Relaxed structures: I41/amd MoB(001) on F-43m SiGe(110)

9 cells of MoB(001) on 4 of SiGe(110), with [1-20] along [1-1-2]; the film is strained by +2.5% and −3.4% in the plane and +0.6% along its normal. The learned potential PET-MAD placed the film on the substrate, for up to three pairs of terminations. DFT then relaxed up to 6 Å on each side of the interface, with the rest of the substrate held and the rest of the film rigid, and the same atoms of each slab alone.

The interface (54 B, 48 Ge, 8 H, 54 Mo and 48 Si atoms), relaxed in r2SCAN+rVV10:
212
Lattice="3.9106 5.5305 0 -11.7319 5.5305 0 0 0 50.4" pbc="T T F"
H 0.014 0.519 7.404
H -5.86 3.64 7.375
H -1.949 3.64 7.375
H 1.962 3.64 7.375
H -7.808 6.05 7.404
H -3.897 6.05 7.404
H 0.014 6.05 7.404
H -5.86 9.171 7.375
Si 0.007 1.399 8.612
Ge -1.948 2.748 8.627
Si -7.814 6.929 8.612
Si -3.903 6.929 8.612
Si 0.007 6.929 8.612
Ge -9.769 8.278 8.627
Ge -5.858 8.278 8.627
Ge -1.948 8.278 8.627
Si -5.86 4.153 10.546
Si -1.95 4.153 10.546
Si 1.961 4.153 10.546
Ge -11.725 5.533 10.547
Ge -7.814 5.533 10.547
Ge -3.903 5.533 10.547
Ge 0.007 5.533 10.547
Si -5.86 9.684 10.546
Si 0.003 1.384 12.5
Ge -5.862 2.767 12.502
Ge -1.952 2.767 12.502
Si -7.819 6.914 12.5
Si -3.908 6.914 12.5
Si 0.003 6.914 12.5
Ge -9.773 8.297 12.502
Ge -5.862 8.297 12.502
Ge 0 0 14.455
Si -5.866 4.148 14.455
Si -1.955 4.148 14.455
Si 1.955 4.148 14.455
Ge -7.821 5.53 14.455
Ge -3.911 5.53 14.455
Ge 0 5.53 14.455
Si -5.866 9.678 14.455
Si 0 1.383 16.411
Ge -5.866 2.765 16.411
Ge -1.955 2.765 16.411
Ge 1.955 2.765 16.411
Si -7.821 6.913 16.411
Si -3.911 6.913 16.411
Si 0 6.913 16.411
Ge -5.866 8.296 16.411
Ge 0 0 18.366
Si -5.866 4.148 18.366
Si -1.955 4.148 18.366
Si 1.955 4.148 18.366
Ge -7.821 5.53 18.366
Ge -3.911 5.53 18.366
Ge 0 5.53 18.366
Si -5.866 9.678 18.366
Si 0 1.383 20.321
Ge -5.866 2.765 20.321
Ge -1.955 2.765 20.321
Ge 1.955 2.765 20.321
Si -7.821 6.913 20.321
Si -3.911 6.913 20.321
Si 0 6.913 20.321
Ge -5.866 8.296 20.321
Ge 0 0 22.277
Si -5.866 4.148 22.277
Si -1.955 4.148 22.277
Si 1.955 4.148 22.277
Ge -7.821 5.53 22.277
Ge -3.911 5.53 22.277
Ge 0 5.53 22.277
Si -5.866 9.678 22.277
Si 0 1.383 24.232
Ge -5.866 2.765 24.232
Ge -1.955 2.765 24.232
Ge 1.955 2.765 24.232
Si -7.821 6.913 24.232
Si -3.911 6.913 24.232
Si 0 6.913 24.232
Ge -5.866 8.296 24.232
Si -1.957 4.133 26.197
Si -5.852 4.169 26.2
Si 1.982 4.169 26.173
Ge -7.83 5.513 26.187
Ge -3.888 5.538 26.17
Ge -0.009 5.508 26.155
Ge -11.709 5.551 26.188
Si -5.873 9.668 26.186
Si 0.05 1.474 28.099
Ge -1.986 2.725 28.143
Si 0.003 6.89 28.078
Si -3.859 6.993 28.067
Ge -5.899 8.24 28.117
Ge -9.728 8.36 28.141
Ge -5.803 2.854 28.21
Si -7.851 6.842 28.178
Ge 0.086 0.173 30.088
Ge -8.098 5.33 30.125
Ge -0.14 5.537 30.055
Ge -3.631 5.853 30.141
Si -1.977 3.9 30.221
Si 2.144 4.094 30.214
Si -5.559 4.21 30.281
Si -6.146 9.245 30.273
B 0.502 1.663 31.835
B -5.561 2.841 31.849
B 0.948 4.739 31.79
B -5.138 5.966 31.844
B -2.495 2.26 31.852
B -8.164 6.615 31.879
B -4.671 9.018 31.931
B -7.756 9.624 32.029
B -2.039 5.339 32.072
Mo -3.785 4.063 32.275
Mo -6.866 4.741 32.349
Mo -9.926 5.381 32.299
Mo -6.423 7.845 32.32
Mo -0.802 3.493 32.42
Mo 2.713 5.959 32.41
Mo -0.31 6.556 32.395
Mo -3.388 7.151 32.351
Mo -9.504 8.437 32.371
Mo 0.524 1.635 34.247
Mo -5.551 2.895 34.223
Mo 0.962 4.721 34.222
Mo -5.116 5.942 34.239
Mo -8.164 6.551 34.231
Mo -2.511 2.273 34.254
Mo -2.084 5.334 34.294
Mo -4.69 9.024 34.254
Mo -7.723 9.634 34.282
B -6.86 4.723 34.936
B -9.899 5.341 34.948
B 2.698 5.952 34.95
B -0.349 6.575 34.949
B -3.38 7.187 34.934
B -6.425 7.787 34.934
B -9.459 8.398 34.946
B -0.774 3.49 34.954
B -3.819 4.103 34.952
B 0.75 3.179 35.957
B -2.297 3.796 35.986
B -5.338 4.413 35.959
B -8.38 5.033 35.963
B -11.421 5.645 35.979
B 1.174 6.264 35.961
B -1.866 6.889 35.968
B -4.903 7.484 35.952
B -7.941 8.087 35.967
Mo -0.991 1.955 36.697
Mo -4.036 2.576 36.699
Mo 2.475 4.417 36.691
Mo -0.548 5.024 36.693
Mo -3.61 5.648 36.7
Mo -6.635 6.254 36.689
Mo -9.684 6.869 36.699
Mo -3.167 8.719 36.688
Mo -6.201 9.328 36.7
Mo 0.745 3.186 38.475
Mo -2.297 3.8 38.475
Mo -5.338 4.415 38.475
Mo -8.38 5.029 38.475
Mo -11.422 5.644 38.475
Mo 1.179 6.258 38.475
Mo -1.862 6.873 38.475
Mo -4.904 7.487 38.475
Mo -7.946 8.102 38.475
B -0.993 1.956 39.189
B -4.035 2.571 39.189
B 2.483 4.414 39.189
B -0.559 5.029 39.189
B -3.601 5.643 39.189
B -6.642 6.258 39.189
B -9.684 6.872 39.189
B -3.166 8.716 39.189
B -6.208 9.33 39.189
B -0.777 3.493 40.249
B -3.819 4.107 40.249
B -6.86 4.722 40.249
B -9.902 5.336 40.249
B 2.699 5.951 40.249
B -0.342 6.565 40.249
B -3.384 7.18 40.249
B -6.426 7.794 40.249
B -9.467 8.409 40.249
Mo 0.528 1.649 40.896
Mo -2.513 2.263 40.896
Mo -5.555 2.878 40.896
Mo 0.963 4.721 40.896
Mo -2.079 5.336 40.896
Mo -5.12 5.95 40.896
Mo -8.162 6.565 40.896
Mo -4.686 9.023 40.896
Mo -7.728 9.637 40.896
Mo -0.776 3.497 42.803
Mo -3.818 4.111 42.803
Mo -6.86 4.726 42.803
Mo -9.901 5.34 42.803
Mo 2.7 5.955 42.803
Mo -0.342 6.569 42.803
Mo -3.384 7.184 42.803
Mo -6.425 7.798 42.803
Mo -9.467 8.413 42.803
B 0.528 1.655 43.139
B -2.514 2.269 43.139
B -5.556 2.884 43.139
B 0.962 4.727 43.139
B -2.08 5.342 43.139
B -5.121 5.956 43.139
B -8.163 6.571 43.139
B -4.687 9.029 43.139
B -7.728 9.643 43.139

The strained slab of I41/amd MoB(001) alone (54 B and 54 Mo atoms), relaxed in r2SCAN+rVV10:
108
Lattice="3.9106 5.5305 0 -11.7319 5.5305 0 0 0 25.6" pbc="T T F"
B 0.548 1.674 7.196
B -2.494 2.289 7.195
B -5.536 2.903 7.195
B 0.982 4.747 7.195
B -2.06 5.361 7.195
B -5.101 5.976 7.195
B -8.143 6.59 7.195
B -4.667 9.048 7.195
B -7.708 9.663 7.195
Mo -0.756 3.518 7.61
Mo -3.798 4.132 7.61
Mo -6.839 4.747 7.61
Mo -9.881 5.362 7.61
Mo 2.72 5.976 7.61
Mo -0.322 6.59 7.61
Mo -3.363 7.205 7.61
Mo -6.405 7.819 7.61
Mo -9.446 8.434 7.61
Mo 0.547 1.674 9.464
Mo -2.494 2.289 9.464
Mo -5.536 2.903 9.464
Mo 0.982 4.747 9.464
Mo -2.06 5.361 9.464
Mo -5.101 5.976 9.464
Mo -8.143 6.59 9.464
Mo -4.667 9.048 9.464
Mo -7.709 9.663 9.464
B -0.756 3.518 10.147
B -3.798 4.132 10.147
B -6.839 4.747 10.147
B -9.881 5.361 10.147
B 2.72 5.976 10.147
B -0.322 6.59 10.147
B -3.363 7.205 10.147
B -6.405 7.819 10.147
B -9.447 8.434 10.147
B 0.765 3.21 11.188
B -2.277 3.825 11.188
B -5.319 4.439 11.188
B -8.36 5.054 11.188
B -11.402 5.669 11.188
B 1.199 6.283 11.188
B -1.842 6.897 11.188
B -4.884 7.512 11.188
B -7.926 8.127 11.188
Mo -0.974 1.982 11.903
Mo -4.015 2.596 11.903
Mo 2.503 4.44 11.903
Mo -0.539 5.054 11.903
Mo -3.581 5.669 11.903
Mo -6.622 6.283 11.903
Mo -9.664 6.897 11.903
Mo -3.146 8.741 11.903
Mo -6.188 9.355 11.903
Mo 0.765 3.21 13.691
Mo -2.277 3.825 13.691
Mo -5.318 4.439 13.691
Mo -8.36 5.054 13.691
Mo -11.402 5.668 13.691
Mo 1.199 6.283 13.691
Mo -1.842 6.897 13.691
Mo -4.884 7.512 13.691
Mo -7.926 8.126 13.691
B -0.973 1.981 14.404
B -4.015 2.595 14.404
B 2.503 4.439 14.404
B -0.539 5.053 14.404
B -3.581 5.668 14.404
B -6.622 6.282 14.404
B -9.664 6.897 14.404
B -3.146 8.741 14.404
B -6.188 9.355 14.404
B -0.757 3.518 15.464
B -3.799 4.132 15.464
B -6.84 4.747 15.464
B -9.882 5.361 15.464
B 2.719 5.975 15.464
B -0.322 6.59 15.464
B -3.364 7.204 15.464
B -6.406 7.819 15.464
B -9.447 8.434 15.464
Mo 0.548 1.674 16.111
Mo -2.493 2.288 16.111
Mo -5.535 2.903 16.111
Mo 0.983 4.746 16.111
Mo -2.059 5.361 16.111
Mo -5.1 5.975 16.111
Mo -8.142 6.59 16.111
Mo -4.666 9.048 16.111
Mo -7.708 9.662 16.111
Mo -0.756 3.522 18.018
Mo -3.798 4.136 18.018
Mo -6.84 4.75 18.018
Mo -9.881 5.365 18.018
Mo 2.72 5.979 18.018
Mo -0.322 6.594 18.018
Mo -3.364 7.208 18.018
Mo -6.405 7.823 18.018
Mo -9.447 8.438 18.018
B 0.548 1.68 18.354
B -2.494 2.294 18.354
B -5.536 2.909 18.354
B 0.982 4.752 18.354
B -2.06 5.367 18.354
B -5.101 5.981 18.354
B -8.143 6.596 18.354
B -4.667 9.054 18.354
B -7.708 9.668 18.354
